Relaxed structures: FeCuO3

In FeCuO3, every Fe atom was replaced by Ru or Os. Each began in the structure of FeCuO3, and the atoms and the lattice relaxed within its symmetry.

FeCuO3 (R-3), spin-polarized, relaxed in optPBE-vdW (VASP):
{"group": "R-3", "cell": {"a": 4.933, "c": 13.832}, "sites": [["Cu", "6c", 0, 0, 0.1383], ["Fe", "6c", 0, 0, 0.3434], ["O", "18f", 0.0129, 0.6408, 0.9237]]}

RuCuO3 (R-3), unstable to distortion according to a learned potential, relaxed in optPBE-vdW (VASP):
{"group": "R-3", "cell": {"a": 5.114, "c": 14.187}, "sites": [["Cu", "6c", 0, 0, 0.1372], ["O", "18f", 0.0149, 0.3173, 0.2539], ["Ru", "6c", 0, 0, 0.343]]}

OsCuO3 (R-3), unstable to distortion according to a learned potential, relaxed in optPBE-vdW (VASP) (doubtful: it relaxed to a cell whose proportions differ from the given one's by over 8%):
{"group": "R-3", "cell": {"a": 5.163, "c": 14.494}, "sites": [["Cu", "6c", 0, 0, 0.1336], ["O", "18f", 0.0128, 0.3624, 0.9218], ["Os", "6c", 0, 0, 0.3405]]}

RuCuO3 (R-3), held on the lattice of FeCuO3, relaxed in PBEsol (our DFT code):
{"group": "R-3", "cell": {"a": 4.839, "c": 13.575}, "sites": [["Cu", "6c", 0, 0, 0.1445], ["O", "18f", 0.0072, 0.3148, 0.2496], ["Ru", "6c", 0, 0, 0.3444]]}

RuCuO3 (R-3), held on the lattice of FeCuO3, relaxed in optPBE-vdW (VASP):
{"group": "R-3", "cell": {"a": 4.933, "c": 13.83}, "sites": [["Cu", "6c", 0, 0, 0.1433], ["O", "18f", 0.0091, 0.3152, 0.2505], ["Ru", "6c", 0, 0, 0.3446]]}
